Relaxed structures: Fm-3m Ar(100) on P-43m Cu3TaS4(100)

9 cells of Ar(100) on 4 of Cu3TaS4(100), with [01-1] along [001]; the film is strained by −0.8% and −0.8% in the plane and +1.4% along its normal. The learned potential PET-MAD placed the film on the substrate, for up to three pairs of terminations. DFT then relaxed up to 6 Å on each side of the interface, with the rest of the substrate held and the rest of the film rigid, and the same atoms of each slab alone.

The interface (Ar63Cu48S64Ta16), relaxed in r2SCAN+rVV10:
191
Lattice="0 10.8961 0 -10.8961 0 0 0 0 53.76" pbc="T T F"
Cu -8.173 2.725 6.779
Cu -2.725 8.173 6.779
S -4.104 1.343 7.933
S -9.514 1.383 7.942
S -6.828 4.066 7.94
S -1.34 4.107 7.937
S -9.553 6.791 7.933
S -4.066 6.831 7.942
S -1.38 9.514 7.94
S -6.788 9.556 7.937
Ta -2.722 2.724 9.121
Ta -8.17 8.172 9.121
Cu -8.1 0.003 9.27
Cu -2.804 -0.001 9.271
Cu -5.448 2.644 9.272
Ta -8.171 2.725 9.312
Cu -10.893 2.796 9.272
Cu -8.252 5.447 9.271
Cu -2.652 5.451 9.27
Cu 0 8.092 9.272
Cu -5.445 8.243 9.272
Ta -2.722 8.174 9.312
S -1.414 1.409 10.515
S -4.036 4.033 10.516
S -6.862 6.858 10.515
S -9.485 9.481 10.516
S -6.844 1.392 10.632
S -9.505 4.054 10.631
S -1.396 6.84 10.632
S -4.056 9.502 10.631
Cu -2.724 2.723 11.923
Cu -8.172 8.171 11.923
Cu -8.173 2.724 12.001
Cu -2.725 8.172 12.001
S -9.505 1.391 13.35
S -4.057 1.391 13.35
S -6.839 4.057 13.35
S -1.391 4.057 13.35
S -9.505 6.839 13.35
S -4.057 6.839 13.35
S -6.839 9.505 13.35
S -1.391 9.505 13.35
Cu -8.172 0 14.683
Cu -2.724 0 14.683
Ta -8.172 2.724 14.683
Cu -5.448 2.724 14.683
Ta -2.724 2.724 14.683
Cu 0 2.724 14.683
Cu -8.172 5.448 14.683
Cu -2.724 5.448 14.683
Ta -8.172 8.172 14.683
Cu -5.448 8.172 14.683
Ta -2.724 8.172 14.683
Cu 0 8.172 14.683
S -6.839 1.391 16.016
S -1.391 1.391 16.016
S -9.505 4.057 16.016
S -4.057 4.057 16.016
S -6.839 6.839 16.016
S -1.391 6.839 16.016
S -9.505 9.505 16.016
S -4.057 9.505 16.016
Cu -8.172 2.724 17.407
Cu -2.724 2.724 17.407
Cu -8.172 8.172 17.407
Cu -2.724 8.172 17.407
S -9.505 1.391 18.798
S -4.057 1.391 18.798
S -6.839 4.057 18.798
S -1.391 4.057 18.798
S -9.505 6.839 18.798
S -4.057 6.839 18.798
S -6.839 9.505 18.798
S -1.391 9.505 18.798
Cu -8.172 0 20.131
Cu -2.724 0 20.131
Ta -8.172 2.724 20.131
Cu -5.448 2.724 20.131
Ta -2.724 2.724 20.131
Cu 0 2.724 20.131
Cu -8.172 5.448 20.131
Cu -2.724 5.448 20.131
Ta -8.172 8.172 20.131
Cu -5.448 8.172 20.131
Ta -2.724 8.172 20.131
Cu 0 8.172 20.131
S -6.839 1.391 21.464
S -1.391 1.391 21.464
S -9.505 4.057 21.464
S -4.057 4.057 21.464
S -6.839 6.839 21.464
S -1.391 6.839 21.464
S -9.505 9.505 21.464
S -4.057 9.505 21.464
Cu -2.72 2.724 22.832
Cu -8.178 8.173 22.839
Cu -8.194 2.703 22.899
Cu -2.708 8.187 22.895
S -4.053 1.387 24.198
S -1.385 4.056 24.204
S -9.514 6.843 24.213
S -6.855 9.511 24.215
S -9.506 1.392 24.325
S -6.872 4.027 24.284
S -4.038 6.868 24.279
S -1.394 9.498 24.316
Cu -5.461 2.653 25.538
Ta -2.734 2.735 25.522
Cu -8.236 5.438 25.545
Cu -2.669 5.457 25.534
Ta -8.171 8.162 25.54
Cu -5.446 8.238 25.543
Cu -2.788 0.004 25.573
Cu -0.008 2.79 25.586
Cu -0.001 8.104 25.589
Cu -8.118 10.89 25.598
Ta -8.179 2.72 25.694
Ta -2.726 8.175 25.686
S -6.797 1.359 26.912
S -1.425 1.41 26.931
S -9.542 4.105 26.904
S -4.093 4.08 26.857
S -6.815 6.816 26.878
S -1.369 6.788 26.9
S -4.105 9.542 26.897
S -9.488 9.476 26.954
Cu -2.833 2.698 28.095
Cu -8.115 8.153 28.119
Ar -1.606 10.163 29.834
Ar -4.083 6.644 29.868
Ar -0.346 3.475 30.047
Ar -7.135 4.243 29.972
Ar -8.996 0.671 30.065
Ar -5.454 10.659 30.079
Ar -0.057 6.992 30.24
Ar -3.71 2.738 30.385
Ar -7.662 7.982 30.523
Ar -2.336 8.179 32.848
Ar -2.209 0.903 32.987
Ar -2.135 4.652 32.978
Ar -6.106 2.236 33.15
Ar -5.684 5.897 33.217
Ar -9.643 9.64 33.218
Ar -9.75 2.389 33.273
Ar -9.419 5.975 33.318
Ar -5.804 9.526 33.417
Ar -7.69 0.458 35.987
Ar -4.058 0.458 35.987
Ar -0.426 0.458 35.987
Ar -7.69 4.09 35.987
Ar -4.058 4.09 35.987
Ar -0.426 4.09 35.987
Ar -7.69 7.722 35.987
Ar -4.058 7.722 35.987
Ar -0.426 7.722 35.987
Ar -9.506 2.273 38.612
Ar -5.874 2.273 38.612
Ar -2.242 2.273 38.612
Ar -9.506 5.906 38.612
Ar -5.874 5.906 38.612
Ar -2.242 5.906 38.612
Ar -9.506 9.538 38.612
Ar -5.874 9.538 38.612
Ar -2.242 9.538 38.612
Ar -7.69 0.458 41.237
Ar -4.058 0.458 41.237
Ar -0.426 0.458 41.237
Ar -7.69 4.09 41.237
Ar -4.058 4.09 41.237
Ar -0.426 4.09 41.237
Ar -7.69 7.722 41.237
Ar -4.058 7.722 41.237
Ar -0.426 7.722 41.237
Ar -9.524 2.267 44.05
Ar -5.892 2.267 44.05
Ar -2.26 2.267 44.05
Ar -9.524 5.899 44.05
Ar -5.892 5.899 44.05
Ar -2.26 5.899 44.05
Ar -9.524 9.531 44.05
Ar -5.892 9.531 44.05
Ar -2.26 9.531 44.05
Ar -7.749 0.451 46.808
Ar -4.117 0.451 46.808
Ar -0.485 0.451 46.808
Ar -7.749 4.083 46.808
Ar -4.117 4.083 46.808
Ar -0.485 4.083 46.808
Ar -7.749 7.715 46.808
Ar -4.117 7.715 46.808
Ar -0.485 7.715 46.808

The strained slab of Fm-3m Ar(100) alone (Ar63), relaxed in r2SCAN+rVV10:
63
Lattice="0 10.8961 0 -10.8961 0 0 0 0 30.72" pbc="T T F"
Ar -0.171 2.858 6.578
Ar -5.15 9.668 6.961
Ar -1.416 10.122 7.063
Ar -8.632 0.139 7.215
Ar -4.378 6.044 7.23
Ar -7.334 3.685 7.327
Ar -0.648 6.458 7.279
Ar -3.837 2.312 7.375
Ar -7.975 7.353 7.749
Ar -9.729 2.46 9.973
Ar -2.394 4.458 10.054
Ar -2.11 0.824 10.243
Ar -2.105 8.094 10.174
Ar -6.04 2.31 10.466
Ar -5.899 5.958 10.532
Ar -5.541 9.604 10.529
Ar -9.265 9.665 10.502
Ar -9.622 5.971 10.608
Ar -7.606 0.523 13.321
Ar -3.974 0.523 13.321
Ar -0.342 0.523 13.321
Ar -7.606 4.155 13.321
Ar -3.974 4.155 13.321
Ar -0.342 4.155 13.321
Ar -7.606 7.787 13.321
Ar -3.974 7.787 13.321
Ar -0.342 7.787 13.321
Ar -9.422 2.339 15.946
Ar -5.79 2.339 15.946
Ar -2.158 2.339 15.946
Ar -9.422 5.971 15.946
Ar -5.79 5.971 15.946
Ar -2.158 5.971 15.946
Ar -9.422 9.603 15.946
Ar -5.79 9.603 15.946
Ar -2.158 9.603 15.946
Ar -7.606 0.523 18.571
Ar -3.974 0.523 18.571
Ar -0.342 0.523 18.571
Ar -7.606 4.155 18.571
Ar -3.974 4.155 18.571
Ar -0.342 4.155 18.571
Ar -7.606 7.787 18.571
Ar -3.974 7.787 18.571
Ar -0.342 7.787 18.571
Ar -9.44 2.332 21.383
Ar -5.808 2.332 21.383
Ar -2.176 2.332 21.383
Ar -9.44 5.964 21.383
Ar -5.808 5.964 21.383
Ar -2.176 5.964 21.383
Ar -9.44 9.597 21.383
Ar -5.808 9.597 21.383
Ar -2.176 9.597 21.383
Ar -7.665 0.517 24.142
Ar -4.033 0.517 24.142
Ar -0.401 0.517 24.142
Ar -7.665 4.149 24.142
Ar -4.033 4.149 24.142
Ar -0.401 4.149 24.142
Ar -7.665 7.781 24.142
Ar -4.033 7.781 24.142
Ar -0.401 7.781 24.142
